Relaxed structures from a DFT study of SiCl3 adsorbed on Si-terminated CoSi2(111)

They can include metastable forms and reference structures, such as a clean host or a free molecule. Learned potentials proposed many of the starting structures, and made any amorphous part.

A slab (Cl3Co36Si73), relaxed in rev-vdW-DF2 with the first 54 atoms held:
112
Lattice="11.3475 0 0 -5.6737 9.8272 0 0 0 27.5" pbc="T T F"
Si 0 2.184 6
Si 3.783 2.184 6
Si 7.565 2.184 6
Si -1.891 5.46 6
Si 1.891 5.46 6
Si 5.674 5.46 6
Si -3.782 8.735 6
Si 0 8.735 6
Si 3.783 8.735 6
Co 1.891 1.092 6.772
Co 5.674 1.092 6.772
Co 9.456 1.092 6.772
Co 0 4.368 6.772
Co 3.783 4.368 6.772
Co 7.565 4.368 6.772
Co -1.891 7.643 6.772
Co 1.891 7.643 6.772
Co 5.674 7.643 6.772
Si 0 0 7.544
Si 3.783 0 7.544
Si 7.565 0 7.544
Si -1.891 3.276 7.544
Si 1.891 3.276 7.544
Si 5.674 3.276 7.544
Si -3.783 6.552 7.544
Si 0 6.552 7.544
Si 3.783 6.552 7.544
Si 1.891 1.092 9.088
Si 5.674 1.092 9.088
Si 9.456 1.092 9.088
Si 0 4.368 9.088
Si 3.783 4.368 9.088
Si 7.565 4.368 9.088
Si -1.891 7.643 9.088
Si 1.891 7.643 9.088
Si 5.674 7.643 9.088
Co 0 0 9.861
Co 3.783 0 9.861
Co 7.565 0 9.861
Co -1.891 3.276 9.861
Co 1.891 3.276 9.861
Co 5.674 3.276 9.861
Co -3.783 6.552 9.861
Co 0 6.552 9.861
Co 3.783 6.552 9.861
Si 0 2.184 10.633
Si 3.783 2.184 10.633
Si 7.565 2.184 10.633
Si -1.891 5.46 10.633
Si 1.891 5.46 10.633
Si 5.674 5.46 10.633
Si -3.782 8.735 10.633
Si 0 8.735 10.633
Si 3.783 8.735 10.633
Si -1.847 3.25 12.197
Si 5.69 3.249 12.196
Si 1.921 3.254 12.191
Si 0.031 6.532 12.187
Si 3.815 6.533 12.187
Si -3.751 6.55 12.196
Si -5.641 9.812 12.191
Si -1.861 9.81 12.191
Si 1.923 9.81 12.187
Co 7.594 2.167 12.93
Co -1.863 5.442 12.93
Co 1.92 5.443 12.926
Co 5.704 5.442 12.929
Co 0.03 8.718 12.926
Co 3.811 8.718 12.926
Co 0.047 2.156 12.962
Co 3.789 2.155 12.96
Co -3.754 8.743 12.96
Si 5.695 1.076 13.704
Si 9.481 1.076 13.704
Si 0.026 4.354 13.705
Si 3.804 4.353 13.703
Si 7.589 4.354 13.704
Si -1.867 7.633 13.704
Si 1.915 7.63 13.697
Si 5.697 7.632 13.704
Si 1.914 1.079 13.801
Si 7.588 2.168 15.245
Si -1.866 5.447 15.245
Si 5.694 5.448 15.244
Si 1.914 5.467 15.232
Si 0.041 8.712 15.231
Si 3.787 8.711 15.232
Si 0.039 2.161 15.284
Si 3.787 2.161 15.284
Si -3.76 8.742 15.284
Co 5.693 1.077 16
Co 9.478 1.076 16.001
Co 0.025 4.356 16.002
Co 3.8 4.356 16
Co 7.585 4.356 16.008
Co -1.868 7.633 16
Co 1.912 7.631 16.004
Co 5.693 7.634 16
Co 1.911 1.08 16.284
Si -1.881 3.27 16.683
Si 1.909 3.337 16.685
Si 5.694 3.269 16.678
Si -3.767 6.537 16.678
Si 0.017 6.544 16.701
Si 3.798 6.542 16.7
Si -1.813 9.782 16.685
Si 1.906 9.816 16.701
Si 5.629 9.781 16.685
Si 1.906 1.083 18.576
Cl 0.266 2.006 19.504
Cl 3.528 2.042 19.501
Cl -3.746 9.026 19.501

A slab (Cl3Co36Si73), relaxed in rev-vdW-DF2 with the first 54 atoms held:
112
Lattice="11.3475 0 0 -5.6737 9.8272 0 0 0 27.5" pbc="T T F"
Si 0 2.184 6
Si 3.783 2.184 6
Si 7.565 2.184 6
Si -1.891 5.46 6
Si 1.891 5.46 6
Si 5.674 5.46 6
Si -3.782 8.735 6
Si 0 8.735 6
Si 3.783 8.735 6
Co 1.891 1.092 6.772
Co 5.674 1.092 6.772
Co 9.456 1.092 6.772
Co 0 4.368 6.772
Co 3.783 4.368 6.772
Co 7.565 4.368 6.772
Co -1.891 7.643 6.772
Co 1.891 7.643 6.772
Co 5.674 7.643 6.772
Si 0 0 7.544
Si 3.783 0 7.544
Si 7.565 0 7.544
Si -1.891 3.276 7.544
Si 1.891 3.276 7.544
Si 5.674 3.276 7.544
Si -3.783 6.552 7.544
Si 0 6.552 7.544
Si 3.783 6.552 7.544
Si 1.891 1.092 9.088
Si 5.674 1.092 9.088
Si 9.456 1.092 9.088
Si 0 4.368 9.088
Si 3.783 4.368 9.088
Si 7.565 4.368 9.088
Si -1.891 7.643 9.088
Si 1.891 7.643 9.088
Si 5.674 7.643 9.088
Co 0 0 9.861
Co 3.783 0 9.861
Co 7.565 0 9.861
Co -1.891 3.276 9.861
Co 1.891 3.276 9.861
Co 5.674 3.276 9.861
Co -3.783 6.552 9.861
Co 0 6.552 9.861
Co 3.783 6.552 9.861
Si 0 2.184 10.633
Si 3.783 2.184 10.633
Si 7.565 2.184 10.633
Si -1.891 5.46 10.633
Si 1.891 5.46 10.633
Si 5.674 5.46 10.633
Si -3.782 8.735 10.633
Si 0 8.735 10.633
Si 3.783 8.735 10.633
Si -1.857 3.257 12.193
Si 1.924 3.257 12.193
Si 5.707 3.257 12.188
Si -3.751 6.534 12.194
Si 0.032 6.533 12.19
Si 3.815 6.533 12.193
Si -5.643 9.81 12.177
Si -1.86 9.809 12.194
Si 1.925 9.807 12.193
Co 3.818 2.171 12.93
Co 7.589 2.17 12.928
Co -1.862 5.444 12.943
Co 1.919 5.444 12.944
Co 5.702 5.435 12.93
Co -3.754 8.719 12.95
Co 0.029 8.718 12.943
Co 0.03 2.169 12.95
Co 3.811 8.716 12.95
Si 1.92 1.081 13.691
Si 5.698 1.079 13.71
Si 9.475 1.081 13.689
Si 0.023 4.356 13.71
Si 3.806 4.354 13.712
Si 7.589 4.353 13.71
Si -1.867 7.629 13.708
Si 1.913 7.629 13.71
Si 5.698 7.624 13.691
Si 3.817 2.177 15.241
Si 7.578 2.177 15.241
Si 5.697 5.433 15.241
Si 0.024 2.169 15.277
Si -1.87 5.444 15.261
Si 1.918 5.444 15.261
Si -3.761 8.723 15.277
Si 0.024 8.725 15.261
Si 3.808 8.722 15.277
Co 1.93 1.09 15.973
Co 5.696 1.086 16.017
Co 9.461 1.089 15.969
Co 0.022 4.356 16.016
Co 3.809 4.352 16.02
Co 7.582 4.352 16.017
Co -1.87 7.631 16.012
Co 1.912 7.631 16.015
Co 5.695 7.611 15.973
Si -1.882 3.264 16.675
Si 1.915 3.265 16.675
Si 5.69 3.266 16.71
Si -3.771 6.537 16.674
Si 0.015 6.543 16.687
Si 3.804 6.536 16.675
Si -5.657 9.817 16.683
Si -1.873 9.825 16.674
Si 1.906 9.825 16.675
Si -5.654 9.816 19.025
Cl 0.014 1.908 19.79
Cl -3.988 8.861 19.789
Cl 4.035 8.85 19.79

A slab (Cl3Co36Si73), relaxed in rev-vdW-DF2 with the first 54 atoms held:
112
Lattice="11.3475 0 0 -5.6737 9.8272 0 0 0 27.5" pbc="T T F"
Si 0 2.184 6
Si 3.783 2.184 6
Si 7.565 2.184 6
Si -1.891 5.46 6
Si 1.891 5.46 6
Si 5.674 5.46 6
Si -3.782 8.735 6
Si 0 8.735 6
Si 3.783 8.735 6
Co 1.891 1.092 6.772
Co 5.674 1.092 6.772
Co 9.456 1.092 6.772
Co 0 4.368 6.772
Co 3.783 4.368 6.772
Co 7.565 4.368 6.772
Co -1.891 7.643 6.772
Co 1.891 7.643 6.772
Co 5.674 7.643 6.772
Si 0 0 7.544
Si 3.783 0 7.544
Si 7.565 0 7.544
Si -1.891 3.276 7.544
Si 1.891 3.276 7.544
Si 5.674 3.276 7.544
Si -3.783 6.552 7.544
Si 0 6.552 7.544
Si 3.783 6.552 7.544
Si 1.891 1.092 9.088
Si 5.674 1.092 9.088
Si 9.456 1.092 9.088
Si 0 4.368 9.088
Si 3.783 4.368 9.088
Si 7.565 4.368 9.088
Si -1.891 7.643 9.088
Si 1.891 7.643 9.088
Si 5.674 7.643 9.088
Co 0 0 9.861
Co 3.783 0 9.861
Co 7.565 0 9.861
Co -1.891 3.276 9.861
Co 1.891 3.276 9.861
Co 5.674 3.276 9.861
Co -3.783 6.552 9.861
Co 0 6.552 9.861
Co 3.783 6.552 9.861
Si 0 2.184 10.633
Si 3.783 2.184 10.633
Si 7.565 2.184 10.633
Si -1.891 5.46 10.633
Si 1.891 5.46 10.633
Si 5.674 5.46 10.633
Si -3.782 8.735 10.633
Si 0 8.735 10.633
Si 3.783 8.735 10.633
Si 5.69 3.249 12.196
Si -1.847 3.25 12.197
Si 1.921 3.255 12.191
Si 0.03 6.533 12.187
Si 3.814 6.533 12.187
Si -3.751 6.551 12.196
Si -5.641 9.812 12.191
Si -1.862 9.81 12.191
Si 1.923 9.81 12.187
Co 7.593 2.168 12.93
Co -1.863 5.443 12.93
Co 1.92 5.444 12.926
Co 5.703 5.443 12.929
Co 0.029 8.719 12.926
Co 3.811 8.718 12.926
Co 0.046 2.157 12.962
Co 3.789 2.156 12.96
Co -3.755 8.744 12.96
Si 5.694 1.077 13.704
Si 9.481 1.076 13.704
Si 0.026 4.354 13.705
Si 3.804 4.353 13.703
Si 7.588 4.354 13.704
Si -1.867 7.633 13.703
Si 1.915 7.63 13.697
Si 5.697 7.632 13.704
Si 1.914 1.079 13.801
Si 7.587 2.169 15.245
Si -1.867 5.447 15.245
Si 5.694 5.448 15.243
Si 1.914 5.468 15.232
Si 0.04 8.712 15.231
Si 3.787 8.712 15.232
Si 0.038 2.162 15.284
Si 3.786 2.161 15.283
Si -3.761 8.743 15.283
Co 5.692 1.077 16.001
Co 9.478 1.077 16.001
Co 0.024 4.356 16.003
Co 3.8 4.356 15.999
Co 7.585 4.356 16.008
Co -1.869 7.634 15.999
Co 1.911 7.632 16.004
Co 5.692 7.635 16.001
Co 1.911 1.081 16.283
Si -1.882 3.27 16.682
Si 1.908 3.337 16.684
Si 5.693 3.269 16.678
Si -3.767 6.538 16.678
Si 0.017 6.544 16.701
Si 3.797 6.543 16.699
Si -1.814 9.782 16.685
Si 1.906 9.816 16.701
Si 5.629 9.782 16.684
Si 1.905 1.084 18.575
Cl 0.254 1.988 19.502
Cl 3.515 2.062 19.499
Cl -3.726 9.027 19.5
